Relaxed structures from a DFT study of Ti at the coincidence interface of Cu(111) with Ru(0001)

They can include metastable forms and reference structures, such as a clean host or a free molecule. Learned potentials proposed many of the starting structures, and made any amorphous part.

A periodic cell (Cu90Ru48Ti), relaxed in r2SCAN with the first 25 atoms held:
139
Lattice="8.8487 2.1895 0 -6.3205 6.5684 0 0 0 23.3596" pbc="T T T"
Ru 1.865 1.82 19.224
Ru -0.64 2.51 19.224
Ru 6.286 2.876 19.211
Ru 3.736 3.631 19.201
Ru 1.248 4.398 19.211
Ru -1.245 5.075 19.206
Ru 5.706 5.415 19.201
Ru -3.764 5.81 19.211
Ru 3.176 6.228 19.201
Ru -6.305 6.564 19.224
Ru 0.625 6.946 19.206
Ru -1.931 7.631 19.206
Cu 0.414 1.442 21.442
Cu 3.009 1.428 21.478
Cu 5.542 1.465 21.459
Cu 1.751 3.516 21.503
Cu -0.872 3.696 21.478
Cu 6.797 3.752 21.503
Cu 0.398 5.747 21.459
Cu -4.779 5.815 21.503
Cu -2.171 5.871 21.459
Cu 1.633 7.959 21.478
Cu 4.341 3.645 21.597
Cu -3.459 3.742 21.597
Cu 2.886 5.696 21.597
Cu 1.694 0.745 0.174
Cu -2.108 2.931 0.22
Cu 0.405 2.904 0.176
Cu 2.974 2.91 0.221
Cu 5.536 2.903 0.232
Cu 8.03 2.898 0.173
Cu -0.866 5.11 0.19
Cu 1.656 5.062 0.235
Cu -3.383 5.151 0.232
Cu -2.08 7.31 0.187
Cu 0.433 7.262 0.19
Cu 2.941 7.275 0.222
Cu 4.218 5.102 0.277
Cu -0.826 2.179 2.259
Cu 1.696 2.199 2.258
Cu 4.242 2.194 2.267
Cu 6.784 2.177 2.26
Cu -2.097 4.384 2.272
Cu 0.418 4.37 2.267
Cu 2.959 4.377 2.293
Cu 5.502 4.376 2.288
Cu -5.867 6.572 2.257
Cu -3.347 6.593 2.264
Cu -0.823 6.568 2.257
Cu 1.706 6.558 2.274
Cu 4.235 6.577 2.293
Cu 0.458 1.47 4.33
Cu 2.981 1.48 4.325
Cu 5.522 1.469 4.312
Cu -0.817 3.648 4.331
Cu 6.779 3.649 4.328
Cu -3.336 3.654 4.345
Cu 1.705 3.661 4.337
Cu 4.245 3.655 4.335
Cu -2.073 5.849 4.32
Cu 0.452 5.843 4.323
Cu 2.984 5.849 4.344
Cu -4.591 5.856 4.332
Cu 1.736 8.037 4.324
Cu 1.741 0.755 6.399
Cu -2.063 2.916 6.404
Cu 0.457 2.935 6.41
Cu 2.977 2.947 6.391
Cu 5.521 2.931 6.382
Cu 8.061 2.939 6.389
Cu -3.314 5.12 6.393
Cu -0.797 5.116 6.376
Cu 1.73 5.135 6.398
Cu 4.258 5.116 6.397
Cu -2.052 7.32 6.355
Cu 0.49 7.321 6.366
Cu 3.022 7.325 6.396
Cu 4.232 2.221 8.411
Cu 6.792 2.225 8.427
Cu -2.035 4.364 8.447
Cu -3.287 6.578 8.434
Cu -0.753 6.598 8.377
Cu 1.797 6.634 8.444
Cu -0.791 2.204 8.497
Cu 1.725 2.22 8.482
Cu 0.491 4.419 8.461
Cu 2.997 4.416 8.471
Cu 5.515 4.378 8.47
Cu -5.819 6.61 8.475
Cu 4.303 6.572 8.47
Cu 5.428 1.498 10.411
Cu -1.89 5.809 10.419
Cu 2.974 1.433 10.49
Cu 0.581 5.986 10.457
Cu 1.665 8.155 10.512
Cu 0.448 1.506 10.59
Cu -3.206 3.593 10.565
Cu -0.653 3.708 10.55
Cu 1.775 3.688 10.561
Cu 4.205 3.658 10.557
Cu 6.737 3.666 10.55
Cu 3.029 5.866 10.568
Ti -4.516 5.795 10.724
Ru 1.454 0.392 12.785
Ru 3.397 2.198 12.832
Ru 0.821 2.89 12.821
Ru 7.814 3.241 12.818
Ru -1.711 3.617 12.832
Ru 5.295 3.999 12.831
Ru 2.732 4.68 12.838
Ru 0.177 5.412 12.835
Ru -2.338 6.207 12.821
Ru 4.606 6.515 12.798
Ru 2.114 7.232 12.811
Ru -0.38 7.987 12.831
Ru -0.638 2.525 14.944
Ru 6.319 2.894 14.931
Ru 1.26 4.356 14.943
Ru -1.284 5.082 14.919
Ru -3.802 5.81 14.935
Ru 0.629 6.902 14.93
Ru -1.904 7.645 14.911
Ru 2.528 8.721 14.948
Ru 1.898 1.81 14.967
Ru 3.792 3.636 14.962
Ru 5.68 5.443 14.982
Ru 3.159 6.18 14.967
Ru 3.367 2.164 17.105
Ru 0.834 2.904 17.1
Ru 7.787 3.256 17.102
Ru -1.686 3.627 17.102
Ru 5.258 3.979 17.116
Ru 2.728 4.73 17.118
Ru 0.198 5.457 17.073
Ru -2.316 6.184 17.082
Ru 4.64 6.549 17.119
Ru -4.844 6.912 17.101
Ru 2.1 7.279 17.107
Ru -0.43 8 17.073

A periodic cell (Cu90Ru48Ti), relaxed in r2SCAN with the first 25 atoms held:
139
Lattice="8.8487 2.1895 0 -6.3205 6.5684 0 0 0 23.3596" pbc="T T T"
Ru 1.865 1.82 19.224
Ru -0.64 2.51 19.224
Ru 6.286 2.876 19.211
Ru 3.736 3.631 19.201
Ru 1.248 4.398 19.211
Ru -1.245 5.075 19.206
Ru 5.706 5.415 19.201
Ru -3.764 5.81 19.211
Ru 3.176 6.228 19.201
Ru -6.305 6.564 19.224
Ru 0.625 6.946 19.206
Ru -1.931 7.631 19.206
Cu 0.414 1.442 21.442
Cu 3.009 1.428 21.478
Cu 5.542 1.465 21.459
Cu 1.751 3.516 21.503
Cu -0.872 3.696 21.478
Cu 6.797 3.752 21.503
Cu 0.398 5.747 21.459
Cu -4.779 5.815 21.503
Cu -2.171 5.871 21.459
Cu 1.633 7.959 21.478
Cu 4.341 3.645 21.597
Cu -3.459 3.742 21.597
Cu 2.886 5.696 21.597
Cu 1.689 0.729 0.175
Cu -2.115 2.915 0.221
Cu 0.4 2.889 0.175
Cu 2.969 2.894 0.221
Cu 5.529 2.887 0.229
Cu 8.024 2.882 0.175
Cu 1.65 5.045 0.233
Cu -3.389 5.136 0.234
Cu -0.871 5.093 0.188
Cu 0.428 7.247 0.19
Cu -2.087 7.295 0.19
Cu 2.938 7.259 0.219
Cu 4.213 5.086 0.28
Cu -0.837 2.148 2.257
Cu 6.769 2.147 2.26
Cu 1.686 2.168 2.258
Cu 4.231 2.167 2.271
Cu 0.407 4.338 2.266
Cu 2.949 4.346 2.294
Cu 5.492 4.343 2.292
Cu -2.107 4.353 2.272
Cu -5.877 6.541 2.258
Cu -0.834 6.536 2.252
Cu 1.699 6.529 2.268
Cu 4.225 6.548 2.294
Cu -3.359 6.564 2.267
Cu 0.442 1.423 4.331
Cu 2.964 1.438 4.329
Cu 5.499 1.419 4.311
Cu -3.351 3.609 4.343
Cu -0.832 3.6 4.329
Cu 1.69 3.614 4.337
Cu 4.228 3.615 4.343
Cu 6.765 3.602 4.334
Cu -4.606 5.813 4.335
Cu -2.088 5.804 4.319
Cu 0.442 5.8 4.312
Cu 2.971 5.805 4.344
Cu 1.716 7.993 4.317
Cu 1.721 0.699 6.407
Cu -2.083 2.854 6.402
Cu 0.439 2.87 6.41
Cu 2.958 2.893 6.403
Cu 5.495 2.865 6.376
Cu 8.042 2.874 6.401
Cu -3.333 5.059 6.392
Cu -0.808 5.056 6.357
Cu 1.715 5.075 6.392
Cu 4.241 5.066 6.41
Cu -2.086 7.257 6.367
Cu 0.461 7.259 6.356
Cu 2.995 7.272 6.383
Cu 4.199 2.135 8.422
Cu 6.761 2.138 8.423
Cu -2.047 4.292 8.434
Cu 0.478 4.339 8.443
Cu -0.794 6.516 8.367
Cu 1.754 6.56 8.418
Cu -0.82 2.125 8.507
Cu 1.707 2.15 8.5
Cu 5.494 4.302 8.469
Cu 2.987 4.361 8.488
Cu -5.846 6.537 8.477
Cu -3.326 6.489 8.453
Cu 4.269 6.516 8.471
Cu 5.412 1.386 10.412
Cu -1.946 5.73 10.424
Cu 0.522 5.898 10.423
Cu 2.93 1.27 10.537
Cu 4.178 3.51 10.55
Cu 6.718 3.531 10.54
Cu -0.636 3.627 10.537
Cu -4.624 5.761 10.546
Cu 1.672 8.063 10.509
Cu 0.446 1.422 10.596
Cu 1.79 3.626 10.56
Cu 2.964 5.864 10.57
Ti -3.278 3.539 10.765
Ru 1.467 0.373 12.82
Ru 3.386 2.187 12.826
Ru 0.811 2.887 12.815
Ru 7.821 3.242 12.817
Ru -1.685 3.645 12.82
Ru 5.284 3.972 12.81
Ru 2.736 4.686 12.824
Ru 0.189 5.418 12.835
Ru -2.356 6.21 12.82
Ru 4.576 6.579 12.796
Ru 2.102 7.247 12.84
Ru -0.392 8.007 12.836
Ru 1.892 1.808 14.945
Ru 6.321 2.9 14.945
Ru 1.256 4.354 14.939
Ru -1.287 5.091 14.925
Ru 5.675 5.448 14.946
Ru 0.63 6.907 14.921
Ru -1.9 7.653 14.919
Ru -0.643 2.526 14.957
Ru 3.787 3.64 14.953
Ru -3.796 5.818 14.96
Ru 3.156 6.17 14.978
Ru 2.53 8.729 14.95
Ru 3.364 2.168 17.096
Ru 0.835 2.905 17.098
Ru 7.785 3.258 17.104
Ru -1.69 3.628 17.1
Ru 5.257 3.985 17.117
Ru 2.728 4.729 17.123
Ru 0.2 5.46 17.076
Ru -2.314 6.184 17.086
Ru 4.639 6.547 17.114
Ru -4.846 6.916 17.104
Ru 2.097 7.281 17.102
Ru -0.431 7.999 17.076

A periodic cell (Cu90Ru48Ti), relaxed in r2SCAN with the first 25 atoms held:
139
Lattice="8.8487 2.1895 0 -6.3205 6.5684 0 0 0 23.3596" pbc="T T T"
Ru 1.865 1.82 19.224
Ru -0.64 2.51 19.224
Ru 6.286 2.876 19.211
Ru 3.736 3.631 19.201
Ru 1.248 4.398 19.211
Ru -1.245 5.075 19.206
Ru 5.706 5.415 19.201
Ru -3.764 5.81 19.211
Ru 3.176 6.228 19.201
Ru -6.305 6.564 19.224
Ru 0.625 6.946 19.206
Ru -1.931 7.631 19.206
Cu 0.414 1.442 21.442
Cu 3.009 1.428 21.478
Cu 5.542 1.465 21.459
Cu 1.751 3.516 21.503
Cu -0.872 3.696 21.478
Cu 6.797 3.752 21.503
Cu 0.398 5.747 21.459
Cu -4.779 5.815 21.503
Cu -2.171 5.871 21.459
Cu 1.633 7.959 21.478
Cu 4.341 3.645 21.597
Cu -3.459 3.742 21.597
Cu 2.886 5.696 21.597
Cu 1.669 0.761 0.173
Cu -2.134 2.947 0.219
Cu 0.381 2.92 0.176
Cu 2.95 2.926 0.221
Cu 5.51 2.918 0.236
Cu 8.004 2.914 0.177
Cu -0.892 5.126 0.19
Cu 1.63 5.08 0.233
Cu -3.41 5.167 0.229
Cu -2.106 7.327 0.191
Cu 0.407 7.279 0.192
Cu 2.915 7.291 0.221
Cu 4.194 5.118 0.278
Cu -0.878 2.212 2.257
Cu 1.649 2.228 2.257
Cu 4.193 2.226 2.273
Cu 6.732 2.206 2.269
Cu -2.147 4.415 2.272
Cu 0.368 4.402 2.266
Cu 2.911 4.407 2.291
Cu 5.455 4.405 2.293
Cu -5.917 6.603 2.257
Cu -3.398 6.622 2.264
Cu -0.872 6.6 2.26
Cu 1.656 6.589 2.276
Cu 4.185 6.608 2.291
Cu 0.38 1.518 4.322
Cu 2.908 1.524 4.325
Cu 5.444 1.511 4.325
Cu -3.41 3.701 4.343
Cu -0.891 3.698 4.33
Cu 1.635 3.706 4.331
Cu 4.173 3.704 4.341
Cu 6.707 3.692 4.334
Cu -4.665 5.901 4.333
Cu -2.146 5.895 4.323
Cu 0.38 5.89 4.326
Cu 2.913 5.894 4.343
Cu 1.662 8.08 4.327
Cu 1.634 0.822 6.385
Cu -2.159 2.976 6.395
Cu 0.36 3.004 6.397
Cu 2.883 3.007 6.389
Cu 5.424 2.985 6.392
Cu 7.966 2.993 6.396
Cu -3.409 5.181 6.394
Cu -0.893 5.185 6.385
Cu 1.64 5.195 6.394
Cu 4.168 5.18 6.406
Cu -2.16 7.375 6.376
Cu 0.389 7.377 6.374
Cu 2.926 7.382 6.398
Cu 4.1 2.287 8.424
Cu 6.686 2.289 8.442
Cu -3.441 6.657 8.438
Cu -0.898 6.683 8.419
Cu 1.675 6.701 8.443
Cu 0.373 0.11 8.47
Cu -0.902 2.275 8.476
Cu 1.59 2.318 8.463
Cu -2.147 4.445 8.453
Cu 5.409 4.435 8.471
Cu 0.374 4.515 8.452
Cu 2.889 4.493 8.472
Cu 4.191 6.645 8.468
Cu 5.303 1.681 10.428
Cu 2.756 1.523 10.482
Cu -3.382 3.651 10.534
Cu -0.746 3.755 10.506
Cu -4.751 5.851 10.506
Cu 0.436 6.118 10.459
Cu 1.551 8.241 10.545
Cu 0.355 1.537 10.577
Cu 4.06 3.739 10.573
Cu 1.64 3.838 10.557
Cu 6.676 3.8 10.557
Cu 2.919 5.974 10.576
Ti -2.142 5.902 10.681
Ru 3.426 2.162 12.812
Ru 0.839 2.863 12.804
Ru 7.818 3.235 12.808
Ru -1.725 3.608 12.803
Ru 5.295 3.983 12.814
Ru 2.748 4.686 12.829
Ru 0.19 5.379 12.812
Ru 4.622 6.571 12.804
Ru -4.826 6.924 12.795
Ru 2.118 7.234 12.808
Ru -0.379 7.961 12.808
Ru -2.318 6.184 12.927
Ru 1.905 1.797 14.938
Ru -0.63 2.518 14.932
Ru 6.324 2.888 14.924
Ru 3.798 3.623 14.947
Ru 1.271 4.339 14.944
Ru 5.679 5.443 14.942
Ru 0.638 6.888 14.918
Ru 2.535 8.72 14.926
Ru -1.258 5.058 14.965
Ru -3.805 5.802 14.986
Ru 3.164 6.167 14.953
Ru -1.885 7.649 14.973
Ru 3.364 2.167 17.107
Ru 0.837 2.897 17.096
Ru 7.791 3.251 17.09
Ru -1.687 3.613 17.103
Ru 5.262 3.979 17.11
Ru 2.733 4.726 17.113
Ru 0.211 5.454 17.084
Ru -2.311 6.178 17.085
Ru 4.641 6.537 17.122
Ru -4.847 6.914 17.106
Ru 2.104 7.276 17.092
Ru -0.416 7.997 17.082

A periodic cell (Cu90Ru48Ti), relaxed in r2SCAN with the first 25 atoms held:
139
Lattice="8.8487 2.1895 0 -6.3205 6.5684 0 0 0 23.3596" pbc="T T T"
Ru 1.865 1.82 19.224
Ru -0.64 2.51 19.224
Ru 6.286 2.876 19.211
Ru 3.736 3.631 19.201
Ru 1.248 4.398 19.211
Ru -1.245 5.075 19.206
Ru 5.706 5.415 19.201
Ru -3.764 5.81 19.211
Ru 3.176 6.228 19.201
Ru -6.305 6.564 19.224
Ru 0.625 6.946 19.206
Ru -1.931 7.631 19.206
Cu 0.414 1.442 21.442
Cu 3.009 1.428 21.478
Cu 5.542 1.465 21.459
Cu 1.751 3.516 21.503
Cu -0.872 3.696 21.478
Cu 6.797 3.752 21.503
Cu 0.398 5.747 21.459
Cu -4.779 5.815 21.503
Cu -2.171 5.871 21.459
Cu 1.633 7.959 21.478
Cu 4.341 3.645 21.597
Cu -3.459 3.742 21.597
Cu 2.886 5.696 21.597
Cu 1.71 0.725 0.173
Cu -2.093 2.914 0.22
Cu 0.42 2.886 0.177
Cu 2.989 2.892 0.22
Cu 5.551 2.886 0.226
Cu 8.045 2.879 0.174
Cu 1.669 5.044 0.234
Cu -3.367 5.133 0.234
Cu -0.85 5.092 0.191
Cu 0.447 7.244 0.19
Cu -2.066 7.293 0.189
Cu 2.958 7.256 0.222
Cu 4.234 5.083 0.278
Cu -0.799 2.144 2.258
Cu 6.809 2.142 2.261
Cu 1.726 2.161 2.256
Cu 4.273 2.163 2.266
Cu -2.068 4.349 2.273
Cu 0.446 4.334 2.269
Cu 2.986 4.343 2.291
Cu 5.532 4.34 2.291
Cu -5.839 6.537 2.257
Cu -0.794 6.533 2.257
Cu 1.734 6.524 2.273
Cu 4.263 6.543 2.294
Cu -3.319 6.558 2.268
Cu 0.5 1.416 4.328
Cu 3.029 1.432 4.323
Cu 5.559 1.417 4.315
Cu -3.294 3.604 4.345
Cu -0.776 3.595 4.331
Cu 1.749 3.604 4.331
Cu 4.283 3.612 4.336
Cu 6.823 3.597 4.332
Cu -4.55 5.805 4.334
Cu -2.032 5.797 4.324
Cu 0.494 5.792 4.322
Cu 3.025 5.799 4.345
Cu 1.774 7.986 4.322
Cu 1.81 0.691 6.388
Cu -2.008 2.847 6.404
Cu 0.515 2.859 6.404
Cu 3.038 2.885 6.395
Cu 5.57 2.872 6.374
Cu 8.122 2.864 6.399
Cu -0.743 5.043 6.376
Cu -3.26 5.052 6.397
Cu 1.781 5.058 6.384
Cu 4.309 5.062 6.411
Cu -1.997 7.251 6.371
Cu 0.536 7.252 6.364
Cu 3.071 7.26 6.394
Cu 4.302 2.142 8.416
Cu 6.853 2.143 8.423
Cu 0.553 4.307 8.446
Cu -3.201 6.491 8.441
Cu -0.688 6.497 8.391
Cu 1.849 6.541 8.425
Cu -0.719 2.102 8.498
Cu 1.813 2.141 8.479
Cu -1.967 4.274 8.453
Cu 3.058 4.345 8.479
Cu 5.571 4.315 8.467
Cu -5.72 6.527 8.47
Cu 4.357 6.513 8.481
Cu 0.662 5.795 10.426
Cu -0.816 7.924 10.395
Cu 3.053 1.284 10.516
Cu 6.744 3.643 10.533
Cu -4.397 5.749 10.541
Cu -1.825 5.673 10.468
Cu 0.584 1.463 10.577
Cu 4.271 3.525 10.551
Cu -3.202 3.582 10.581
Cu -0.607 3.57 10.556
Cu 1.874 3.613 10.566
Cu 3.155 5.826 10.582
Ti 1.808 8.092 10.672
Ru 3.375 2.194 12.825
Ru 0.816 2.901 12.819
Ru 7.806 3.269 12.791
Ru -1.72 3.634 12.83
Ru 5.285 4.013 12.831
Ru 2.725 4.685 12.839
Ru 0.159 5.426 12.829
Ru -2.368 6.227 12.825
Ru 4.607 6.551 12.831
Ru -4.859 6.923 12.796
Ru 2.096 7.211 12.806
Ru -0.402 8.017 12.833
Ru 1.881 1.809 14.934
Ru 6.317 2.9 14.933
Ru 3.783 3.639 14.949
Ru 1.252 4.364 14.941
Ru -1.288 5.092 14.923
Ru -3.813 5.818 14.937
Ru 0.618 6.913 14.94
Ru -1.911 7.652 14.924
Ru 2.521 8.737 14.941
Ru -0.647 2.539 14.96
Ru 5.673 5.453 14.96
Ru 3.159 6.179 14.995
Ru 3.359 2.17 17.092
Ru 0.832 2.905 17.098
Ru 7.783 3.259 17.102
Ru -1.692 3.631 17.098
Ru 5.254 3.985 17.116
Ru 2.723 4.728 17.118
Ru 0.195 5.46 17.083
Ru -2.321 6.187 17.074
Ru 4.639 6.551 17.124
Ru -4.848 6.916 17.105
Ru 2.095 7.285 17.1
Ru -0.435 8.006 17.084

A periodic cell (Cu90Ru48Ti), relaxed in r2SCAN with the first 25 atoms held:
139
Lattice="8.8487 2.1895 0 -6.3205 6.5684 0 0 0 23.3596" pbc="T T T"
Ru 1.865 1.82 19.224
Ru -0.64 2.51 19.224
Ru 6.286 2.876 19.211
Ru 3.736 3.631 19.201
Ru 1.248 4.398 19.211
Ru -1.245 5.075 19.206
Ru 5.706 5.415 19.201
Ru -3.764 5.81 19.211
Ru 3.176 6.228 19.201
Ru -6.305 6.564 19.224
Ru 0.625 6.946 19.206
Ru -1.931 7.631 19.206
Cu 0.414 1.442 21.442
Cu 3.009 1.428 21.478
Cu 5.542 1.465 21.459
Cu 1.751 3.516 21.503
Cu -0.872 3.696 21.478
Cu 6.797 3.752 21.503
Cu 0.398 5.747 21.459
Cu -4.779 5.815 21.503
Cu -2.171 5.871 21.459
Cu 1.633 7.959 21.478
Cu 4.341 3.645 21.597
Cu -3.459 3.742 21.597
Cu 2.886 5.696 21.597
Cu 1.683 0.739 0.175
Cu -2.119 2.926 0.219
Cu 0.394 2.898 0.175
Cu 2.964 2.902 0.219
Cu 5.524 2.896 0.232
Cu 8.018 2.891 0.175
Cu -3.394 5.145 0.231
Cu -0.877 5.104 0.189
Cu 1.645 5.056 0.232
Cu -2.091 7.305 0.189
Cu 0.422 7.257 0.189
Cu 2.93 7.269 0.219
Cu 4.209 5.095 0.278
Cu -0.848 2.167 2.257
Cu 1.675 2.187 2.257
Cu 4.22 2.184 2.271
Cu 6.76 2.164 2.264
Cu -2.118 4.373 2.272
Cu 0.397 4.358 2.265
Cu 2.938 4.362 2.288
Cu 5.484 4.362 2.288
Cu 1.684 6.548 2.272
Cu -5.89 6.561 2.257
Cu -3.37 6.582 2.264
Cu -0.844 6.557 2.254
Cu 4.212 6.568 2.288
Cu 5.485 1.449 4.318
Cu 0.425 1.452 4.328
Cu 2.948 1.464 4.325
Cu -3.37 3.64 4.335
Cu -0.848 3.631 4.327
Cu 1.676 3.643 4.334
Cu 4.217 3.644 4.334
Cu 6.751 3.629 4.333
Cu -4.624 5.841 4.332
Cu -2.104 5.834 4.318
Cu 0.421 5.828 4.319
Cu 2.954 5.829 4.335
Cu 1.702 8.018 4.326
Cu 1.694 0.736 6.401
Cu -2.108 2.897 6.386
Cu 0.42 2.91 6.401
Cu 2.947 2.931 6.384
Cu 5.48 2.909 6.386
Cu 8.024 2.91 6.401
Cu -3.357 5.099 6.387
Cu -0.838 5.095 6.37
Cu 1.691 5.111 6.388
Cu 4.22 5.103 6.402
Cu -2.105 7.3 6.368
Cu 0.44 7.296 6.369
Cu 2.977 7.294 6.386
Cu 4.186 2.198 8.425
Cu 6.743 2.2 8.436
Cu -2.086 4.339 8.431
Cu 0.447 4.384 8.44
Cu -3.362 6.547 8.433
Cu -0.829 6.568 8.384
Cu 1.726 6.593 8.432
Cu -0.841 2.182 8.481
Cu 1.694 2.199 8.479
Cu 2.958 4.401 8.47
Cu 5.466 4.362 8.469
Cu -5.875 6.561 8.482
Cu 4.247 6.552 8.47
Cu 5.386 1.454 10.424
Cu -2.023 5.765 10.427
Cu 0.475 5.943 10.437
Cu 2.962 1.331 10.508
Cu 6.651 3.65 10.542
Cu -0.724 3.72 10.519
Cu 1.737 3.739 10.542
Cu -4.563 5.749 10.542
Cu 1.587 8.09 10.517
Cu -3.297 3.592 10.57
Cu 4.137 3.626 10.57
Cu 2.985 5.917 10.575
Ti 0.431 1.459 10.735
Ru 3.388 2.191 12.818
Ru 0.814 2.908 12.792
Ru 7.798 3.223 12.793
Ru -1.717 3.618 12.819
Ru 5.291 3.996 12.83
Ru 2.735 4.693 12.829
Ru 0.193 5.414 12.842
Ru -2.34 6.201 12.844
Ru 4.612 6.558 12.829
Ru -4.821 6.925 12.797
Ru 2.119 7.241 12.818
Ru -0.39 8.002 12.84
Ru 1.891 1.809 14.942
Ru -0.641 2.526 14.943
Ru -1.275 5.078 14.916
Ru 0.636 6.908 14.916
Ru -1.903 7.647 14.914
Ru 2.53 8.732 14.944
Ru 6.311 2.897 14.966
Ru 3.784 3.633 14.955
Ru 1.266 4.359 14.969
Ru 5.679 5.444 14.955
Ru -3.796 5.809 14.969
Ru 3.164 6.179 14.959
Ru 3.364 2.166 17.101
Ru 0.834 2.901 17.102
Ru 7.789 3.257 17.102
Ru -1.687 3.626 17.101
Ru 5.256 3.985 17.117
Ru 2.731 4.731 17.117
Ru 0.198 5.461 17.075
Ru -2.311 6.184 17.078
Ru 4.639 6.545 17.118
Ru -4.845 6.914 17.102
Ru 2.1 7.281 17.101
Ru -0.43 7.996 17.078

A periodic cell (Cu90Ru48Ti), relaxed in r2SCAN with the first 25 atoms held:
139
Lattice="8.8487 2.1895 0 -6.3205 6.5684 0 0 0 23.3596" pbc="T T T"
Ru 1.865 1.82 19.224
Ru -0.64 2.51 19.224
Ru 6.286 2.876 19.211
Ru 3.736 3.631 19.201
Ru 1.248 4.398 19.211
Ru -1.245 5.075 19.206
Ru 5.706 5.415 19.201
Ru -3.764 5.81 19.211
Ru 3.176 6.228 19.201
Ru -6.305 6.564 19.224
Ru 0.625 6.946 19.206
Ru -1.931 7.631 19.206
Cu 0.414 1.442 21.442
Cu 3.009 1.428 21.478
Cu 5.542 1.465 21.459
Cu 1.751 3.516 21.503
Cu -0.872 3.696 21.478
Cu 6.797 3.752 21.503
Cu 0.398 5.747 21.459
Cu -4.779 5.815 21.503
Cu -2.171 5.871 21.459
Cu 1.633 7.959 21.478
Cu 4.341 3.645 21.597
Cu -3.459 3.742 21.597
Cu 2.886 5.696 21.597
Cu 1.683 0.739 0.173
Cu -2.12 2.925 0.222
Cu 0.393 2.898 0.174
Cu 2.963 2.9 0.215
Cu 5.527 2.897 0.227
Cu 8.017 2.892 0.174
Cu -3.395 5.145 0.23
Cu -0.878 5.104 0.188
Cu 1.643 5.056 0.233
Cu -2.092 7.304 0.191
Cu 0.421 7.256 0.188
Cu 2.93 7.268 0.219
Cu 4.205 5.097 0.274
Cu -0.85 2.169 2.256
Cu 1.674 2.186 2.255
Cu 4.226 2.188 2.262
Cu 6.759 2.164 2.262
Cu -2.119 4.374 2.273
Cu 0.394 4.359 2.267
Cu 2.937 4.357 2.283
Cu 5.474 4.366 2.283
Cu 1.683 6.546 2.269
Cu -5.89 6.561 2.252
Cu -3.369 6.581 2.263
Cu -0.845 6.557 2.257
Cu 4.212 6.566 2.29
Cu 0.422 1.452 4.321
Cu 2.959 1.468 4.306
Cu 5.487 1.451 4.319
Cu -3.373 3.641 4.345
Cu -0.853 3.632 4.333
Cu 1.671 3.638 4.334
Cu 4.211 3.641 4.342
Cu 6.736 3.638 4.316
Cu -4.627 5.84 4.325
Cu -2.107 5.835 4.323
Cu 0.42 5.826 4.323
Cu 2.95 5.818 4.323
Cu 1.699 8.017 4.317
Cu 1.711 0.741 6.375
Cu -2.114 2.899 6.399
Cu 0.412 2.903 6.408
Cu 2.938 2.927 6.391
Cu 5.473 2.912 6.388
Cu 8.003 2.918 6.377
Cu -3.366 5.103 6.396
Cu -0.841 5.095 6.377
Cu 1.683 5.1 6.389
Cu 4.214 5.098 6.405
Cu -2.097 7.302 6.368
Cu 0.442 7.301 6.373
Cu 2.97 7.28 6.37
Cu 4.155 2.204 8.432
Cu -2.091 4.347 8.439
Cu -3.314 6.565 8.444
Cu -0.817 6.566 8.393
Cu 1.715 6.554 8.435
Cu -0.875 2.187 8.497
Cu 1.673 2.242 8.489
Cu 6.699 2.173 8.452
Cu 5.466 4.342 8.477
Cu 0.422 4.38 8.453
Cu 2.956 4.413 8.479
Cu 4.277 6.535 8.482
Ti -5.871 6.561 8.51
Cu 5.317 1.455 10.445
Cu -2.009 5.735 10.439
Cu 0.475 5.97 10.448
Cu 2.862 1.348 10.518
Cu -0.705 3.663 10.539
Cu 0.408 1.471 10.62
Cu -3.304 3.597 10.578
Cu 4.136 3.636 10.571
Cu 1.725 3.712 10.563
Cu 6.677 3.669 10.558
Cu -4.56 5.763 10.589
Cu 2.965 5.933 10.576
Cu 1.57 8.143 10.574
Ru 1.47 0.368 12.817
Ru 3.399 2.189 12.822
Ru 0.826 2.886 12.829
Ru 7.818 3.245 12.819
Ru -1.718 3.629 12.828
Ru 5.292 4 12.826
Ru 2.741 4.692 12.826
Ru 0.187 5.405 12.836
Ru -2.342 6.214 12.84
Ru 4.611 6.55 12.844
Ru 2.116 7.237 12.836
Ru -0.376 7.999 12.838
Ru 1.897 1.809 14.94
Ru -0.64 2.529 14.943
Ru 6.317 2.897 14.939
Ru 1.264 4.354 14.944
Ru -1.277 5.085 14.922
Ru -3.798 5.815 14.941
Ru 0.636 6.904 14.922
Ru -1.897 7.649 14.923
Ru 2.528 8.73 14.945
Ru 3.791 3.633 14.962
Ru 5.676 5.448 14.957
Ru 3.164 6.174 14.971
Ru 3.365 2.166 17.1
Ru 0.835 2.902 17.098
Ru 7.788 3.258 17.098
Ru -1.687 3.627 17.099
Ru 5.259 3.984 17.118
Ru 2.728 4.73 17.118
Ru 0.2 5.458 17.077
Ru -2.314 6.185 17.079
Ru 4.64 6.549 17.119
Ru -4.843 6.914 17.101
Ru 2.1 7.28 17.101
Ru -0.428 7.999 17.078
